Relaxed structures: P63/mmc Ti2AlC(0001) on Fm-3m Cu(110)

7 cells of Ti2AlC(0001) on 6 of Cu(110), with [1-100] along [1-10]; the film is strained by +0.2% and −4.5% in the plane and +1.2% along its normal. The learned potential PET-MAD placed the film on the substrate, for up to three pairs of terminations. DFT then relaxed up to 6 Å on each side of the interface, with the rest of the substrate held and the rest of the film rigid, and the same atoms of each slab alone.

The interface (14 Al, 14 C, 60 Cu and 28 Ti atoms), relaxed in r2SCAN+rVV10:
116
Lattice="-5.0479 0 0 -2.5239 -10.7081 0 0 0 38.4" pbc="T T F"
Cu -6.306 -8.925 6.907
Cu -3.782 -8.925 6.907
Cu -6.306 -5.356 6.907
Cu -3.782 -5.356 6.907
Cu -3.782 -1.787 6.907
Cu -1.258 -1.787 6.907
Cu -5.044 -7.141 8.042
Cu -2.52 -7.141 8.042
Cu -5.044 -3.571 8.042
Cu -2.52 -3.571 8.042
Cu -5.044 -0.002 8.042
Cu -2.52 -0.002 8.042
Cu -6.305 -8.923 9.339
Cu -3.781 -8.923 9.339
Cu -6.305 -5.354 9.339
Cu -3.781 -5.354 9.339
Cu -3.781 -1.784 9.339
Cu -1.257 -1.784 9.339
Cu -5.046 -7.139 10.575
Cu -2.523 -7.139 10.575
Cu -5.046 -3.57 10.575
Cu -2.523 -3.57 10.575
Cu -5.046 0 10.575
Cu -2.523 0 10.575
Cu -6.31 -8.924 11.813
Cu -3.786 -8.924 11.813
Cu -3.786 -5.354 11.813
Cu -1.262 -5.354 11.813
Cu -3.786 -1.785 11.813
Cu -1.262 -1.785 11.813
Cu -5.044 -7.137 13.068
Cu -2.523 -7.14 13.069
Cu -5.041 -3.568 13.07
Cu -2.527 -3.571 13.07
Cu -5.042 0.001 13.069
Cu -2.525 0 13.069
Cu -6.304 -8.921 14.347
Cu -3.781 -8.925 14.339
Cu -6.305 -5.353 14.332
Cu -1.257 -1.786 14.327
Cu -3.78 -5.355 14.356
Cu -3.78 -1.785 14.359
Cu -5.042 -7.14 15.565
Cu -2.515 -7.136 15.565
Cu -5.043 -3.572 15.564
Cu -2.511 -3.568 15.569
Cu -5.042 0 15.562
Cu -2.512 0 15.567
Cu -6.299 -8.954 16.9
Cu -3.772 -8.897 16.88
Cu -6.295 -5.373 16.866
Cu -3.776 -5.331 16.924
Cu -3.777 -1.793 16.927
Cu -1.246 -1.777 16.853
Cu -2.539 -10.701 18.022
Cu -5.043 -7.153 18.024
Cu -2.497 -7.129 18.023
Cu -5.076 -3.568 18.026
Cu -2.468 -3.564 18.03
Cu -2.478 -0.011 18.027
Ti -3.8 -9.534 20.047
Ti -1.276 -4.992 20.016
Ti -1.275 -1.904 19.996
Ti -6.323 -8.057 20.087
Ti -3.794 -6.482 20.117
Ti -3.79 -0.396 20.141
Ti -3.786 -3.438 20.153
C -5.499 -6.507 21.248
C -5.505 -3.444 21.239
C -0.456 -0.379 21.242
C -5.486 -9.566 21.255
C -2.969 -8.027 21.254
C -2.955 -4.97 21.255
C -2.951 -1.914 21.253
Ti -7.192 -9.56 22.415
Ti -4.662 -8.034 22.417
Ti -2.131 -6.499 22.418
Ti -4.673 -4.973 22.411
Ti -2.121 -3.441 22.417
Ti -4.675 -1.913 22.409
Ti -2.125 -0.384 22.417
Al -3.868 -9.559 24.703
Al -6.392 -8.03 24.703
Al -3.868 -6.5 24.703
Al -1.344 -4.97 24.703
Al -3.868 -3.441 24.703
Al -1.344 -1.911 24.703
Al -3.868 -0.381 24.703
Ti -7.219 -9.559 26.971
Ti -4.695 -8.029 26.971
Ti -2.171 -6.499 26.971
Ti -4.695 -4.969 26.971
Ti -2.171 -3.44 26.971
Ti -4.695 -1.91 26.971
Ti -2.171 -0.38 26.971
C -5.527 -9.559 28.137
C -3.003 -8.029 28.137
C -5.527 -6.499 28.137
C -3.003 -4.969 28.137
C -5.527 -3.439 28.137
C -3.003 -1.91 28.137
C -0.479 -0.38 28.137
Ti -3.835 -9.559 29.313
Ti -6.359 -8.029 29.313
Ti -3.835 -6.499 29.313
Ti -1.311 -4.969 29.313
Ti -3.835 -3.44 29.313
Ti -1.311 -1.91 29.313
Ti -3.835 -0.38 29.313
Al -7.171 -9.554 31.569
Al -4.647 -8.024 31.569
Al -2.123 -6.495 31.569
Al -4.647 -4.965 31.569
Al -2.123 -3.435 31.569
Al -4.647 -1.905 31.569
Al -2.123 -0.376 31.569

The strained slab of P63/mmc Ti2AlC(0001) alone (14 Al, 14 C and 28 Ti atoms), relaxed in r2SCAN+rVV10:
56
Lattice="-5.0479 0 0 -2.5239 -10.7081 0 0 0 25.6" pbc="T T F"
Ti -3.766 -9.564 7.051
Ti -6.289 -8.034 7.051
Ti -3.765 -6.504 7.051
Ti -1.242 -4.974 7.051
Ti -3.766 -3.444 7.051
Ti -1.241 -1.915 7.051
Ti -3.765 -0.385 7.051
C -5.456 -9.563 8.203
C -2.932 -8.033 8.203
C -5.456 -6.503 8.203
C -2.932 -4.974 8.203
C -5.456 -3.444 8.203
C -2.932 -1.914 8.203
C -0.408 -0.385 8.203
Ti -7.149 -9.563 9.385
Ti -4.625 -8.033 9.385
Ti -2.101 -6.503 9.385
Ti -4.625 -4.974 9.384
Ti -2.101 -3.444 9.385
Ti -4.625 -1.914 9.385
Ti -2.101 -0.384 9.385
Al -3.832 -9.563 11.675
Al -6.356 -8.033 11.675
Al -3.832 -6.503 11.675
Al -1.308 -4.974 11.675
Al -3.832 -3.444 11.675
Al -1.308 -1.914 11.675
Al -3.832 -0.384 11.675
Ti -7.183 -9.562 13.943
Ti -4.659 -8.032 13.943
Ti -2.135 -6.503 13.943
Ti -4.659 -4.973 13.943
Ti -2.135 -3.443 13.943
Ti -4.659 -1.913 13.943
Ti -2.135 -0.384 13.943
C -5.491 -9.562 15.109
C -2.967 -8.032 15.109
C -5.491 -6.502 15.109
C -2.967 -4.973 15.109
C -5.491 -3.443 15.109
C -2.967 -1.913 15.109
C -0.443 -0.383 15.109
Ti -3.799 -9.562 16.284
Ti -6.323 -8.032 16.284
Ti -3.799 -6.503 16.284
Ti -1.275 -4.973 16.284
Ti -3.799 -3.443 16.284
Ti -1.275 -1.913 16.284
Ti -3.799 -0.383 16.284
Al -7.136 -9.557 18.54
Al -4.612 -8.028 18.54
Al -2.088 -6.498 18.54
Al -4.612 -4.968 18.54
Al -2.088 -3.438 18.54
Al -4.612 -1.909 18.54
Al -2.088 -0.379 18.54

The interface (14 Al, 14 C, 60 Cu and 28 Ti atoms), relaxed in r2SCAN+rVV10:
116
Lattice="-5.0479 0 0 -2.5239 -10.7081 0 0 0 38.4" pbc="T T F"
Cu -6.306 -8.925 7.014
Cu -3.782 -8.925 7.014
Cu -6.306 -5.356 7.014
Cu -3.782 -5.356 7.014
Cu -3.782 -1.787 7.014
Cu -1.258 -1.787 7.014
Cu -5.044 -7.141 8.149
Cu -2.52 -7.141 8.149
Cu -5.044 -3.571 8.149
Cu -2.52 -3.571 8.149
Cu -5.044 -0.002 8.149
Cu -2.52 -0.002 8.149
Cu -6.305 -8.923 9.446
Cu -3.781 -8.923 9.446
Cu -6.305 -5.354 9.446
Cu -3.781 -5.354 9.446
Cu -3.781 -1.784 9.446
Cu -1.257 -1.784 9.446
Cu -5.046 -7.139 10.681
Cu -2.523 -7.139 10.681
Cu -5.046 -3.57 10.681
Cu -2.523 -3.57 10.681
Cu -5.046 0 10.681
Cu -2.523 0 10.681
Cu -6.31 -8.924 11.92
Cu -3.786 -8.924 11.92
Cu -3.786 -5.354 11.92
Cu -1.262 -5.354 11.92
Cu -3.786 -1.785 11.92
Cu -1.262 -1.785 11.92
Cu -5.049 -7.138 13.174
Cu -2.526 -7.139 13.183
Cu -5.049 -3.567 13.181
Cu -2.525 -3.571 13.182
Cu -2.524 -0.002 13.174
Cu -0.001 0 13.183
Cu -6.315 -8.925 14.436
Cu -3.781 -8.925 14.443
Cu -1.267 -5.356 14.44
Cu -3.786 -5.346 14.445
Cu -3.789 -1.783 14.442
Cu -1.262 -1.792 14.445
Cu -5.043 -7.138 15.652
Cu -2.535 -7.13 15.692
Cu -5.051 -3.577 15.684
Cu -2.527 -3.56 15.685
Cu -2.518 0.001 15.655
Cu -0.011 -0.015 15.694
Cu -6.322 -8.925 16.926
Cu -3.79 -8.923 16.993
Cu -3.784 -5.351 16.996
Cu -6.306 -5.348 16.956
Cu -3.781 -1.794 16.964
Cu -1.259 -1.789 16.998
Cu -5.087 -7.136 18.091
Cu -2.558 -0.01 18.097
Cu -7.542 -10.68 18.189
Cu -2.494 -7.159 18.19
Cu -2.486 -3.62 18.18
Cu -5.015 -3.526 18.175
Al -6.341 -8.911 19.735
Al -6.304 -5.631 19.785
Al -3.78 -1.458 19.806
Al -3.809 -4.462 20.046
Al -1.28 -2.612 20.025
Al -3.914 -10.366 20.121
Al -3.924 -7.415 20.123
Ti -7.165 -10.427 22.212
Ti -2.116 -7.357 22.207
Ti -2.123 -4.3 22.248
Ti -4.681 -8.892 22.265
Ti -4.672 -5.823 22.264
Ti -4.65 -2.773 22.252
Ti -2.147 -1.251 22.262
C -5.496 -10.425 23.42
C -2.96 -8.891 23.387
C -5.496 -7.358 23.419
C -2.962 -5.836 23.402
C -5.488 -4.295 23.426
C -2.965 -2.779 23.424
C -0.439 -1.238 23.405
Ti -3.791 -10.418 24.57
Ti -6.329 -8.891 24.571
Ti -3.79 -7.364 24.568
Ti -6.325 -5.834 24.576
Ti -3.792 -4.305 24.581
Ti -1.27 -2.77 24.582
Ti -3.8 -1.241 24.578
Al -7.118 -10.423 26.87
Al -4.594 -8.894 26.87
Al -2.07 -7.364 26.87
Al -4.594 -5.834 26.87
Al -2.07 -4.304 26.87
Al -4.594 -2.775 26.87
Al -2.07 -1.245 26.87
Ti -3.767 -10.428 29.143
Ti -6.29 -8.898 29.143
Ti -3.767 -7.369 29.143
Ti -6.29 -5.839 29.143
Ti -3.767 -4.309 29.143
Ti -1.243 -2.779 29.143
Ti -3.767 -1.25 29.143
C -5.461 -10.43 30.308
C -2.937 -8.9 30.308
C -5.461 -7.37 30.308
C -2.937 -5.84 30.308
C -5.461 -4.311 30.308
C -2.937 -2.781 30.308
C -0.413 -1.251 30.308
Ti -7.151 -10.43 31.486
Ti -4.627 -8.9 31.486
Ti -2.103 -7.371 31.486
Ti -4.627 -5.841 31.486
Ti -2.103 -4.311 31.486
Ti -4.627 -2.781 31.486
Ti -2.103 -1.252 31.486

The strained slab of P63/mmc Ti2AlC(0001) alone (14 Al, 14 C and 28 Ti atoms), relaxed in r2SCAN+rVV10:
56
Lattice="-5.0479 0 0 -2.5239 -10.7081 0 0 0 25.6" pbc="T T F"
Al -3.854 -10.421 7.047
Al -6.378 -8.891 7.047
Al -3.854 -7.361 7.047
Al -6.377 -5.831 7.047
Al -3.854 -4.302 7.047
Al -1.33 -2.772 7.047
Al -3.853 -1.242 7.047
Ti -7.195 -10.419 9.3
Ti -4.671 -8.889 9.3
Ti -2.147 -7.359 9.3
Ti -4.671 -5.83 9.3
Ti -2.147 -4.3 9.3
Ti -4.671 -2.77 9.3
Ti -2.147 -1.24 9.3
C -5.506 -10.419 10.476
C -2.982 -8.889 10.476
C -5.506 -7.359 10.476
C -2.982 -5.83 10.476
C -5.506 -4.3 10.476
C -2.982 -2.77 10.476
C -0.458 -1.24 10.476
Ti -3.814 -10.42 11.632
Ti -6.338 -8.89 11.632
Ti -3.814 -7.36 11.632
Ti -6.338 -5.83 11.632
Ti -3.814 -4.301 11.632
Ti -1.29 -2.771 11.632
Ti -3.814 -1.241 11.632
Al -7.148 -10.419 13.925
Al -4.624 -8.889 13.925
Al -2.1 -7.36 13.925
Al -4.624 -5.83 13.925
Al -2.1 -4.3 13.925
Al -4.624 -2.771 13.925
Al -2.1 -1.241 13.925
Ti -3.796 -10.424 16.198
Ti -6.32 -8.894 16.198
Ti -3.796 -7.364 16.198
Ti -6.32 -5.835 16.198
Ti -3.796 -4.305 16.198
Ti -1.272 -2.775 16.198
Ti -3.796 -1.245 16.198
C -5.491 -10.425 17.362
C -2.967 -8.896 17.362
C -5.491 -7.366 17.362
C -2.967 -5.836 17.362
C -5.491 -4.306 17.362
C -2.967 -2.777 17.362
C -0.443 -1.247 17.362
Ti -7.181 -10.426 18.541
Ti -4.657 -8.896 18.541
Ti -2.133 -7.366 18.541
Ti -4.657 -5.837 18.541
Ti -2.133 -4.307 18.541
Ti -4.657 -2.777 18.541
Ti -2.133 -1.248 18.541
